Relaxed structures: YAgAl2

One point defect at a time was put into YAgAl2: Al vacancy; Y vacancy (20-fold site); Y vacancy (16-fold site). The perfect cell has 36 atoms. Its lattice was held, and the atoms relaxed.

YAgAl2 (C2/m), relaxed in r2SCAN:
{"group": "C2/m", "cell": {"a": 9.618, "b": 5.553, "c": 9.327, "beta": 110.1}, "sites": [["Ag", "2d", 0, 0.5, 0.5], ["Ag", "4i", 0.1648, 0.5, 0.9947], ["Al", "4i", 0.0866, 0.5, 0.2507], ["Al", "8j", 0.1681, 0.2454, 0.7494], ["Y", "2a", 0, 0, 0], ["Y", "4i", 0.1414, 0, 0.4245]]}

YAgAl2 (C2/m), relaxed in PBEsol:
{"group": "C2/m", "cell": {"a": 9.566, "b": 5.523, "c": 9.246, "beta": 110.17}, "sites": [["Ag", "2d", 0, 0.5, 0.5], ["Ag", "4i", 0.1647, 0.5, 0.9943], ["Al", "4i", 0.087, 0.5, 0.2516], ["Al", "8j", 0.1678, 0.2451, 0.7485], ["Y", "2a", 0, 0, 0], ["Y", "4i", 0.1415, 0, 0.4247]]}

YAgAl2 (C2/m), relaxed in r2SCAN+rVV10:
{"group": "C2/m", "cell": {"a": 9.588, "b": 5.536, "c": 9.303, "beta": 110.09}, "sites": [["Ag", "2d", 0, 0.5, 0.5], ["Ag", "4i", 0.1649, 0.5, 0.9947], ["Al", "4i", 0.0866, 0.5, 0.2507], ["Al", "8j", 0.1681, 0.2454, 0.7494], ["Y", "2a", 0, 0, 0], ["Y", "4i", 0.1415, 0, 0.4247]]}

A neutral Al vacancy in YAgAl2 (C2/m), 36-atom cell, relaxed in r2SCAN:
35
Lattice="-2.7764 -1.6029 -8.7588 0 9.6176 0 8.3291 4.8088 0" pbc="T T T"
Ag 2.77 1.639 -8.712
Y -0.035 3.164 -8.68
Ag 5.505 6.412 -8.708
Y 2.79 8.071 -8.71
Al -1.36 0.785 -6.58
Al 1.367 0.79 -6.569
Al 2.761 3.246 -6.563
Al -1.419 5.609 -6.574
Al 1.408 5.598 -6.586
Al 4.125 5.607 -6.551
Al -0.006 8.031 -6.587
Al 5.543 8.045 -6.55
Al 4.184 10.408 -6.558
Y 2.753 8.031 -5.074
Y -0.02 3.2 -5.027
Y 5.548 3.223 -5.039
Ag 2.786 1.62 -4.369
Ag 0.001 6.395 -4.379
Ag 5.584 6.389 -4.389
Y 2.788 4.812 -3.726
Y 0.042 9.595 -3.722
Y 5.553 9.606 -3.723
Al 1.355 2.398 -2.192
Al 4.2 2.426 -2.177
Al 0 4.77 -2.183
Al 5.584 4.795 -2.204
Al 1.441 7.222 -2.169
Al 6.961 7.192 -2.204
Al 2.793 9.57 -2.162
Al 6.935 12.053 -2.197
Ag 5.496 6.447 -0.108
Y 8.317 4.812 -0.007
Ag 0.013 6.413 -0.042
Ag 2.828 7.975 -0.014
Ag 2.773 11.213 -0.041

A neutral Al vacancy in YAgAl2 (C2/m), 36-atom cell, relaxed in PBEsol:
35
Lattice="-2.7613 -1.5942 -8.6791 0 9.5655 0 8.284 4.7828 0" pbc="T T T"
Ag 2.755 1.632 -8.63
Y -0.035 3.141 -8.609
Ag 5.473 6.377 -8.626
Y 2.779 8.03 -8.636
Al -1.354 0.779 -6.513
Al 1.358 0.784 -6.502
Al 2.747 3.229 -6.497
Al -1.409 5.578 -6.509
Al 1.402 5.567 -6.514
Al 4.102 5.573 -6.488
Al -0.005 7.988 -6.52
Al 5.517 8.003 -6.488
Al 4.164 10.35 -6.495
Y -0.018 3.181 -4.98
Y 5.52 3.204 -4.991
Y 2.743 7.987 -5.022
Ag 2.771 1.606 -4.328
Ag 0.004 6.363 -4.338
Ag 5.541 6.362 -4.342
Y 2.774 4.783 -3.696
Y 0.037 9.545 -3.683
Y 5.526 9.555 -3.692
Al 1.344 2.384 -2.176
Al 4.177 2.412 -2.165
Al 0 4.744 -2.17
Al 5.541 4.776 -2.188
Al 1.448 7.178 -2.161
Al 6.912 7.162 -2.189
Al 2.789 9.508 -2.153
Al 6.897 11.992 -2.183
Ag 5.452 6.419 -0.109
Y 8.267 4.79 -0.003
Ag 0.02 6.384 -0.048
Ag 2.818 7.928 -0.011
Ag 2.759 11.143 -0.046

A neutral Y vacancy (20-fold site) in YAgAl2 (C2/m), 36-atom cell, relaxed in r2SCAN:
{"group": "C2/m", "cell": {"a": 9.618, "b": 16.658, "c": 9.327, "beta": 110.1}, "sites": [["Ag", "2d", 0, 0.5, 0.5], ["Ag", "4h", 0, 0.1666, 0.5], ["Ag", "4i", 0.1845, 0.5, 0.9958], ["Ag", "8j", 0.1553, 0.157, 0.9939], ["Al", "4i", 0.0823, 0.5, 0.2444], ["Al", "8j", 0.0881, 0.1702, 0.252], ["Al", "8j", 0.1628, 0.4128, 0.7483], ["Al", "8j", 0.1697, 0.2504, 0.757], ["Al", "8j", 0.1733, 0.0828, 0.7457], ["Y", "4g", 0, 0.3331, 0], ["Y", "4i", 0.1373, 0, 0.4133], ["Y", "8j", 0.1429, 0.3335, 0.4283]]}

A neutral Y vacancy (20-fold site) in YAgAl2 (C2/m), 36-atom cell, relaxed in PBEsol:
{"group": "C2/m", "cell": {"a": 9.566, "b": 16.568, "c": 9.246, "beta": 110.17}, "sites": [["Ag", "2d", 0, 0.5, 0.5], ["Ag", "4h", 0, 0.167, 0.5], ["Ag", "4i", 0.1856, 0.5, 0.9955], ["Ag", "8j", 0.1546, 0.1564, 0.9936], ["Al", "4i", 0.0819, 0.5, 0.2436], ["Al", "8j", 0.0887, 0.1702, 0.2531], ["Al", "8j", 0.1624, 0.4127, 0.7473], ["Al", "8j", 0.1698, 0.2504, 0.7576], ["Al", "8j", 0.1732, 0.0828, 0.7446], ["Y", "4g", 0, 0.3331, 0], ["Y", "4i", 0.1373, 0, 0.4135], ["Y", "8j", 0.143, 0.3335, 0.4285]]}

A neutral Y vacancy (16-fold site) in YAgAl2 (C2/m), 36-atom cell, relaxed in r2SCAN:
35
Lattice="-2.7764 -1.6029 -8.7588 0 9.6176 0 8.3291 4.8088 0" pbc="T T T"
Ag 2.795 1.614 -8.671
Y 5.535 3.196 -8.678
Ag -0.018 6.42 -8.717
Ag 5.551 6.392 -8.717
Al -1.368 0.801 -6.557
Al 1.345 0.777 -6.564
Al 2.76 3.232 -6.555
Al -1.395 5.586 -6.559
Al 1.419 5.592 -6.562
Al 4.14 5.616 -6.559
Al 0.01 8.032 -6.557
Al 5.552 8.051 -6.562
Al 4.179 10.391 -6.555
Y -0.001 3.205 -5.041
Y 2.775 8.014 -5.041
Ag 2.755 1.59 -4.382
Ag 0.021 6.399 -4.384
Ag 5.552 6.436 -4.384
Y -0.113 -0.065 -3.758
Y 2.897 4.739 -3.771
Y 5.553 9.757 -3.771
Al 1.349 2.401 -2.219
Al 0.03 4.78 -2.204
Al 1.432 7.202 -2.219
Al 4.154 7.254 -2.204
Al 6.953 7.257 -2.219
Al 2.754 9.585 -2.219
Al 4.177 2.411 -2.121
Al 5.558 4.793 -2.147
Al 6.93 12.034 -2.147
Ag 2.718 1.569 -0.035
Y 2.793 4.799 -0.046
Ag 0.034 6.412 -0.038
Ag 5.57 6.441 -0.038
Y 5.552 9.637 -0.046

A neutral Y vacancy (16-fold site) in YAgAl2 (C2/m), 36-atom cell, relaxed in PBEsol:
35
Lattice="-2.7613 -1.5942 -8.6791 0 9.5655 0 8.284 4.7828 0" pbc="T T T"
Ag 2.78 1.605 -8.593
Y 5.505 3.178 -8.617
Ag -0.018 6.386 -8.632
Ag 5.521 6.357 -8.632
Al -1.359 0.797 -6.488
Al 1.339 0.773 -6.498
Al 2.743 3.217 -6.49
Al -1.389 5.554 -6.491
Al 1.411 5.561 -6.494
Al 4.115 5.585 -6.491
Al 0.011 7.99 -6.488
Al 5.522 8.007 -6.494
Al 4.157 10.332 -6.49
Y -0.001 3.187 -4.991
Y 2.76 7.971 -4.991
Ag 2.744 1.584 -4.342
Ag 0.018 6.365 -4.342
Ag 5.521 6.399 -4.342
Y -0.108 -0.062 -3.725
Y 2.878 4.715 -3.737
Y 5.523 9.701 -3.737
Al 1.34 2.388 -2.204
Al 0.032 4.752 -2.188
Al 1.427 7.162 -2.204
Al 4.131 7.217 -2.188
Al 6.916 7.22 -2.204
Al 2.738 9.532 -2.204
Al 4.154 2.398 -2.11
Al 5.528 4.767 -2.138
Al 6.892 11.969 -2.138
Ag 2.701 1.559 -0.035
Y 2.779 4.772 -0.049
Ag 0.035 6.377 -0.039
Ag 5.54 6.407 -0.039
Y 5.522 9.586 -0.049

A neutral Y vacancy (16-fold site) in YAgAl2 (C2/m), 36-atom cell, relaxed in r2SCAN+rVV10:
35
Lattice="-2.7679 -1.598 -8.737 0 9.5881 0 8.3036 4.7941 0" pbc="T T T"
Ag 2.786 1.608 -8.652
Y 5.519 3.186 -8.663
Ag -0.017 6.4 -8.695
Ag 5.534 6.374 -8.695
Al -1.366 0.796 -6.54
Al 1.342 0.775 -6.547
Al 2.754 3.221 -6.539
Al -1.392 5.572 -6.541
Al 1.415 5.574 -6.546
Al 4.129 5.597 -6.541
Al 0.007 8.007 -6.54
Al 5.535 8.026 -6.546
Al 4.167 10.363 -6.539
Y -0.001 3.196 -5.027
Y 2.767 7.989 -5.027
Ag 2.746 1.585 -4.371
Ag 0.022 6.379 -4.372
Ag 5.535 6.417 -4.372
Y -0.112 -0.065 -3.751
Y 2.888 4.725 -3.762
Y 5.536 9.727 -3.762
Al 1.345 2.393 -2.212
Al 0.03 4.765 -2.198
Al 1.427 7.18 -2.212
Al 4.141 7.231 -2.198
Al 6.932 7.234 -2.212
Al 2.745 9.556 -2.212
Al 4.164 2.404 -2.119
Al 5.541 4.778 -2.144
Al 6.908 11.997 -2.144
Ag 2.712 1.566 -0.034
Y 2.784 4.785 -0.045
Ag 0.032 6.393 -0.037
Ag 5.552 6.42 -0.037
Y 5.536 9.607 -0.045
